Relaxed crystal structures

Li8Fe4O11 (P1), relaxed in r2SCAN+U+rVV10:
{"group": "P1", "cell": {"a": 5.011, "b": 5.043, "c": 8.77, "alpha": 73.98, "beta": 83.62, "gamma": 79.24}, "sites": [["Li", "1a", 0, 0, 0], ["Li", "1a", -0.0004, 0.5504, 0.3978], ["Li", "1a", 0.0204, 0.2726, 0.7108], ["Li", "1a", 0.2601, 0.0178, 0.4764], ["Li", "1a", 0.4808, 0.4405, 0.5388], ["Li", "1a", 0.5038, 0.1083, 0.8746], ["Li", "1a", 0.56, 0.7639, 0.2032], ["Li", "1a", 0.7627, 0.5378, 0.9583], ["Fe", "1a", 0.2574, 0.6918, 0.7865], ["Fe", "1a", 0.2676, 0.4106, 0.1149], ["Fe", "1a", 0.7268, 0.193, 0.2983], ["Fe", "1a", 0.7615, 0.8454, 0.6243], ["O", "1a", 0.1224, 0.64, 0.5869], ["O", "1a", 0.1525, 0.3528, 0.9175], ["O", "1a", 0.365, 0.7554, 0.0095], ["O", "1a", 0.3697, 0.3946, 0.3302], ["O", "1a", 0.3817, 0.0256, 0.6784], ["O", "1a", 0.6042, 0.5038, 0.7486], ["O", "1a", 0.6339, 0.1496, 0.1068], ["O", "1a", 0.6521, 0.8399, 0.4049], ["O", "1a", 0.8597, 0.2062, 0.4834], ["O", "1a", 0.8897, 0.495, 0.186], ["O", "1a", 0.9068, 0.8953, 0.82]]}

Fe7Ti5O18 (P1), relaxed in r2SCAN+U+rVV10:
{"group": "P1", "cell": {"a": 5.524, "b": 7.473, "c": 8.817, "alpha": 112.78, "beta": 106.01, "gamma": 96.04}, "sites": [["Fe", "1a", 0, 0, 0], ["Fe", "1a", -0.0013, 0.5089, 0.0077], ["Fe", "1a", 0.2338, 0.8818, 0.3364], ["Fe", "1a", 0.326, 0.8333, 0.6626], ["Fe", "1a", 0.576, 0.2088, 0.0042], ["Fe", "1a", 0.6573, 0.1745, 0.3354], ["Fe", "1a", 0.9021, 0.5521, 0.6686], ["Ti", "1a", 0.2344, 0.3723, 0.3343], ["Ti", "1a", 0.3233, 0.3409, 0.6726], ["Ti", "1a", 0.5818, 0.7188, 0.0039], ["Ti", "1a", 0.6517, 0.6743, 0.3347], ["Ti", "1a", 0.9085, 0.0504, 0.6706], ["O", "1a", -0.0148, 0.3148, 0.1143], ["O", "1a", 0.0063, 0.3282, 0.7561], ["O", "1a", 0.0247, 0.3442, 0.4602], ["O", "1a", 0.2205, 0.0435, 0.8723], ["O", "1a", 0.2105, 0.0632, 0.5783], ["O", "1a", 0.253, 0.0856, 0.2308], ["O", "1a", 0.3323, 0.6396, 0.7847], ["O", "1a", 0.348, 0.6544, 0.4281], ["O", "1a", 0.3774, 0.6857, 0.1355], ["O", "1a", 0.5482, 0.3906, 0.2321], ["O", "1a", 0.5223, 0.3743, 0.5415], ["O", "1a", 0.5629, 0.4002, 0.8954], ["O", "1a", 0.6546, 0.9755, 0.4514], ["O", "1a", 0.6771, 0.9973, 0.0914], ["O", "1a", 0.7046, 0.0198, 0.8023], ["O", "1a", 0.8689, 0.714, 0.2152], ["O", "1a", 0.8853, 0.7144, 0.9162], ["O", "1a", 0.8983, 0.7436, 0.5591]]}

Fe9Ti7O24 (P1), relaxed in r2SCAN+U+rVV10:
{"group": "P1", "cell": {"a": 7.477, "b": 7.518, "c": 8.811, "alpha": 67.02, "beta": 67.04, "gamma": 85.45}, "sites": [["Fe", "1a", 0, 0, 0], ["Fe", "1a", -0.0027, 0.495, 1.0064], ["Fe", "1a", 0.1784, 0.1865, 0.2117], ["Fe", "1a", 0.2521, 0.2491, 0.5005], ["Fe", "1a", 0.4332, 0.9305, 0.716], ["Fe", "1a", 0.4959, 0.0012, 0.0018], ["Fe", "1a", 0.6859, 0.686, 0.2101], ["Fe", "1a", 0.7471, 0.75, 0.5095], ["Fe", "1a", 0.9358, 0.4256, 0.7186], ["Ti", "1a", 0.1779, 0.6942, 0.2131], ["Ti", "1a", 0.2462, 0.745, 0.5046], ["Ti", "1a", 0.438, 0.4331, 0.7145], ["Ti", "1a", 0.4949, 0.499, 0.0086], ["Ti", "1a", 0.6865, 0.1817, 0.2105], ["Ti", "1a", 0.747, 0.2475, 0.5039], ["Ti", "1a", 0.9384, 0.9356, 0.7118], ["O", "1a", 0, 0.1668, 0.4593], ["O", "1a", 0.021, 0.158, 0.7577], ["O", "1a", 0.1659, 0.5339, 0.4444], ["O", "1a", 0.179, 0.5138, 0.7617], ["O", "1a", 0.1869, 0.509, 0.1108], ["O", "1a", 0.2353, 0.93, 0.6005], ["O", "1a", 0.2589, 0.9189, 0.9705], ["O", "1a", 0.2599, 0.9022, 0.2762], ["O", "1a", 0.4102, 0.2849, 0.9513], ["O", "1a", 0.4325, 0.268, 0.2519], ["O", "1a", 0.4471, 0.2486, 0.6185], ["O", "1a", 0.4869, 0.6775, 0.1088], ["O", "1a", 0.4998, 0.6676, 0.4719], ["O", "1a", 0.5125, 0.6539, 0.7764], ["O", "1a", 0.664, 0.035, 0.4429], ["O", "1a", 0.6882, 0.0145, 0.7469], ["O", "1a", 0.689, 0.0056, 0.1089], ["O", "1a", 0.7339, 0.4285, 0.6063], ["O", "1a", 0.7501, 0.4257, 0.9675], ["O", "1a", 0.7723, 0.404, 0.2678], ["O", "1a", 0.9241, 0.7686, 0.9418], ["O", "1a", 0.9243, 0.7642, 0.2526], ["O", "1a", 0.942, 0.7452, 0.6179], ["O", "1a", 0.9839, 0.1968, 0.0957]]}

Fe7Ti5O18 (P1), relaxed in r2SCAN+U+rVV10:
{"group": "P1", "cell": {"a": 5.076, "b": 5.088, "c": 14.008, "alpha": 90.47, "beta": 90.05, "gamma": 119.9}, "sites": [["Fe", "1a", 0, 0, 0], ["Fe", "1a", 0.0013, 0.9954, 0.7174], ["Fe", "1a", 0.3277, 0.647, 0.0471], ["Fe", "1a", 0.345, 0.6494, 0.3385], ["Fe", "1a", 0.6574, 0.326, 0.8813], ["Fe", "1a", 0.6598, 0.3133, 0.6748], ["Fe", "1a", 0.6694, 0.3128, 0.3825], ["Ti", "1a", 0.003, 0.9788, 0.5072], ["Ti", "1a", 0.0076, 0.9857, 0.2132], ["Ti", "1a", 0.3234, 0.661, 0.8397], ["Ti", "1a", 0.3336, 0.642, 0.5481], ["Ti", "1a", 0.6723, 0.3177, 0.1717], ["O", "1a", 0.0156, 0.3456, 0.9411], ["O", "1a", 0.0189, 0.2943, 0.6036], ["O", "1a", 0.0387, 0.6621, 0.4448], ["O", "1a", 0.2895, 0.9507, 0.6038], ["O", "1a", 0.3067, 0.3236, 0.4482], ["O", "1a", 0.316, 0.2678, 0.1129], ["O", "1a", 0.3256, 0.9679, 0.9419], ["O", "1a", 0.355, 0.344, 0.7829], ["O", "1a", 0.3614, 0.0301, 0.2711], ["O", "1a", 0.6294, 0.0033, 0.7808], ["O", "1a", 0.6346, 0.6603, 0.9446], ["O", "1a", 0.6491, 0.9332, 0.4495], ["O", "1a", 0.6845, 0.6811, 0.6078], ["O", "1a", 0.689, 0.6371, 0.2685], ["O", "1a", 0.7194, 0.0109, 0.1114], ["O", "1a", 0.9637, 0.2946, 0.2695], ["O", "1a", 0.9761, 0.6178, 0.7831], ["O", "1a", 0.982, 0.6675, 0.1129]]}

Fe7Ge5O18 (P1), relaxed in r2SCAN+U+rVV10:
{"group": "P1", "cell": {"a": 4.99, "b": 4.99, "c": 14.023, "alpha": 89.59, "beta": 90.44, "gamma": 119.98}, "sites": [["Fe", "1a", 0, 0, 0], ["Fe", "1a", 0.0052, 1.0085, 0.723], ["Fe", "1a", 0.3229, 0.6363, 0.0535], ["Fe", "1a", 0.3353, 0.6373, 0.3377], ["Fe", "1a", 0.658, 0.3317, 0.879], ["Fe", "1a", 0.6652, 0.3214, 0.6752], ["Fe", "1a", 0.6795, 0.3243, 0.3906], ["Ge", "1a", 0.0011, 0.9874, 0.518], ["Ge", "1a", 0.0028, 0.9676, 0.2068], ["Ge", "1a", 0.3242, 0.6674, 0.847], ["Ge", "1a", 0.3345, 0.6549, 0.5415], ["Ge", "1a", 0.6701, 0.3018, 0.1831], ["O", "1a", 0.025, 0.3578, 0.9416], ["O", "1a", 0.0246, 0.3043, 0.6015], ["O", "1a", 0.0409, 0.6828, 0.4528], ["O", "1a", 0.2899, 0.9579, 0.6027], ["O", "1a", 0.3019, 0.3356, 0.4517], ["O", "1a", 0.3185, 0.2525, 0.1182], ["O", "1a", 0.3244, 0.9603, 0.9422], ["O", "1a", 0.3579, 0.3625, 0.7871], ["O", "1a", 0.3527, 0.0093, 0.2695], ["O", "1a", 0.6255, 0.005, 0.7853], ["O", "1a", 0.6252, 0.6632, 0.9448], ["O", "1a", 0.6493, 0.9357, 0.4531], ["O", "1a", 0.6829, 0.6949, 0.6051], ["O", "1a", 0.695, 0.6169, 0.2671], ["O", "1a", 0.72, 0.0028, 0.1167], ["O", "1a", 0.9567, 0.2686, 0.2687], ["O", "1a", 0.9815, 0.6255, 0.7867], ["O", "1a", 0.9713, 0.6521, 0.1178]]}
